Relaxed surfaces of Ba3Ag3Zn (Cmcm)

Miller indices refer to the conventional cell with roughly a = 4.8 Å, b = 12.2 Å, c = 15.8 Å. A slab's termination, or an adsorbate's site, needn't be the most stable one. Unless it was free, the lattice is the bulk crystal's, which may come from another functional.

A (021) slab (24 Ag, 24 Ba and 8 Zn atoms), relaxed in r2SCAN:
56
Lattice="9.2886 0 0 2.3221 16.9317 0 0 0 27.1433" pbc="T T F"
Ba 2.33 7.437 8.285
Ba 6.962 7.449 8.279
Zn 2.322 16.912 8.513
Ba 2.322 12.896 9.243
Ba 6.966 12.979 9.236
Ag 4.533 15.79 9.383
Ag 9.4 15.796 9.381
Ba 2.24 2.68 9.54
Ba 7.048 2.68 9.543
Ag 4.647 5.291 9.772
Ag 9.289 5.361 9.78
Ag 4.64 8.175 10.53
Ag 9.295 8.196 10.526
Ag 4.657 11.006 10.927
Ag 9.278 11.018 10.943
Zn 6.969 9.57 11.024
Zn 2.322 9.563 11.051
Ag 4.67 13.959 11.527
Ag 9.263 13.968 11.524
Ba 2.325 16.666 11.714
Ba 6.965 16.68 11.701
Ba 2.335 5.834 12.092
Ba 6.957 5.846 12.089
Ag 4.645 3.117 12.24
Ag 9.288 3.091 12.319
Ba 6.97 12.269 13.348
Ba 2.317 12.297 13.353
Zn 2.342 2.179 13.569
Zn 6.947 2.182 13.575
Ba 4.641 9.024 13.795
Ba 9.293 8.996 13.791
Ag 9.289 1.27 14.825
Ag 4.644 1.245 14.903
Ba 4.654 15.447 15.054
Ba 9.276 15.459 15.051
Ba 4.646 4.613 15.442
Ba 9.285 4.627 15.429
Ag 2.348 7.325 15.619
Ag 6.941 7.334 15.616
Zn 4.642 11.723 16.119
Zn 9.289 11.73 16.092
Ag 2.333 10.275 16.2
Ag 6.953 10.287 16.216
Ag 2.316 13.097 16.617
Ag 6.97 13.118 16.613
Ag 2.322 15.932 17.363
Ag 6.964 16.002 17.372
Ba 2.241 1.682 17.6
Ba 7.048 1.682 17.604
Ag 2.211 5.497 17.762
Ag 7.077 5.503 17.761
Ba 4.645 8.315 17.907
Ba 9.288 8.397 17.9
Zn 9.289 4.381 18.63
Ba 4.649 13.844 18.864
Ba 9.281 13.856 18.858

A (021) slab (12 Ag, 12 Ba and 4 Zn atoms), relaxed in r2SCAN with the first 11 atoms held:
28
Lattice="4.6443 0 0 2.3221 16.9317 0 0 0 26.8152" pbc="T T F"
Ag 4.644 14.081 11.495
Ba 2.322 16.607 11.57
Ba 2.322 5.9 12.235
Ag 4.644 3.129 12.458
Ba 2.322 12.256 13.244
Zn 2.322 2.181 13.572
Ba 4.644 9.037 13.9
Ag 4.644 1.232 14.686
Ba 4.644 15.393 14.908
Ba 4.644 4.686 15.573
Ag 2.322 7.212 15.648
Ba 2.322 7.406 8.351
Zn 2.322 16.777 8.434
Ba 2.322 12.953 9.198
Ag 4.644 15.817 9.175
Ba 2.322 2.688 9.597
Ag 4.644 5.339 9.902
Ag 4.644 8.189 10.602
Ag 4.644 11.007 10.902
Zn 2.322 9.555 11.046
Zn 4.644 11.754 16.069
Ag 2.322 10.312 16.221
Ag 2.322 13.13 16.536
Ag 2.322 15.968 17.243
Ba 2.322 1.595 17.397
Ag 2.322 5.463 17.864
Ba 4.644 8.39 17.922
Ba 4.644 13.897 18.79

A (010) slab (12 Ag, 12 Ba and 4 Zn atoms), relaxed in r2SCAN with the first 10 atoms held:
28
Lattice="4.6443 0 0 0 15.8038 0 0 0 28.4955" pbc="T T F"
Ag 2.322 9.187 11.909
Ag 2.322 14.519 11.909
Ag 2.322 11.853 13.543
Ba 2.322 1.62 13.976
Ba 2.322 6.282 13.976
Ba 0 9.522 14.519
Ba 0 14.184 14.519
Ag 0 3.951 14.953
Ag 0 1.285 16.587
Ag 0 6.617 16.587
Ba 0 1.52 8.173
Ba 0 6.381 8.173
Ag 2.322 3.951 9.014
Ag 2.322 1.263 10.575
Ag 2.322 6.639 10.575
Ba 0 11.853 11.011
Zn 0 0.102 11.447
Ba 0 3.951 11.367
Zn 0 7.799 11.447
Zn 2.322 8.004 17.048
Zn 2.322 15.701 17.048
Ba 2.322 11.853 17.128
Ba 2.322 3.951 17.485
Ag 0 9.165 17.92
Ag 0 14.54 17.92
Ag 0 11.853 19.481
Ba 2.322 9.422 20.323
Ba 2.322 14.283 20.323

A (001) slab (12 Ag, 12 Ba and 4 Zn atoms), relaxed in r2SCAN:
28
Lattice="4.6443 0 0 0 12.1528 0 0 0 31.6038" pbc="T T F"
Zn 0 0.253 8.637
Ba 2.322 2.88 9.133
Ba 0 8.9 9.19
Ag 2.322 11.491 9.427
Ag 0 5.424 9.589
Ag 2.322 9.672 11.68
Ag 0 3.635 11.775
Ba 2.322 6.159 11.942
Ba 0 0.055 11.969
Ba 2.322 2.771 14.145
Ba 0 8.833 14.142
Ag 0 5.351 14.517
Ag 2.322 11.428 14.577
Zn 0 0.024 15.812
Zn 2.322 6.053 15.792
Ag 0 6.801 17.027
Ag 2.322 0.725 17.087
Ba 0 3.305 17.459
Ba 2.322 9.396 17.462
Ba 2.322 6.022 19.635
Ba 0 12.07 19.662
Ag 2.322 2.441 19.829
Ag 0 8.557 19.924
Ag 2.322 0.652 22.014
Ag 0 6.738 22.177
Ba 2.322 9.329 22.414
Ba 0 3.197 22.471
Zn 2.322 5.823 22.967

A (011) slab (18 Ag, 18 Ba and 6 Zn atoms), relaxed in r2SCAN with the first 16 atoms held:
42
Lattice="4.6443 0 0 0 19.9362 0 0 0 30.3887" pbc="T T F"
Ba 2.322 0.519 12.717
Ba 0 10.593 12.855
Ba 2.322 14.075 13.558
Ag 2.322 8.001 13.857
Ba 2.322 4.437 13.988
Ag 0 1.994 14.635
Ag 0 18.821 14.965
Zn 0 7.408 15.194
Zn 2.322 17.376 15.194
Ag 0 15.931 15.423
Ag 0 12.822 15.753
Ba 2.322 10.379 16.4
Ag 2.322 6.816 16.532
Ba 2.322 0.742 16.83
Ba 0 4.223 17.534
Ba 2.322 14.297 17.672
Ba 0 16.032 8.082
Ba 0 10.913 8.709
Ba 0 0.791 9.045
Ag 0 4.077 9.266
Ag 2.322 18.032 9.746
Ag 2.322 15.083 10.263
Zn 2.322 3.339 10.404
Ag 2.322 12.281 10.661
Ag 2.322 9.388 10.82
Zn 0 13.705 10.77
Ba 0 6.82 11.205
Ag 0 3.018 11.834
Ba 0 17.091 12.019
Ba 0 17.662 18.37
Ag 0 11.798 18.555
Ba 0 7.996 19.184
Zn 0 1.112 19.619
Ag 2.322 5.428 19.569
Ag 2.322 2.535 19.728
Zn 2.322 11.477 19.985
Ag 2.322 19.669 20.126
Ag 2.322 16.721 20.643
Ag 0 10.74 21.123
Ba 0 14.025 21.344
Ba 0 3.903 21.68
Ba 0 18.72 22.306
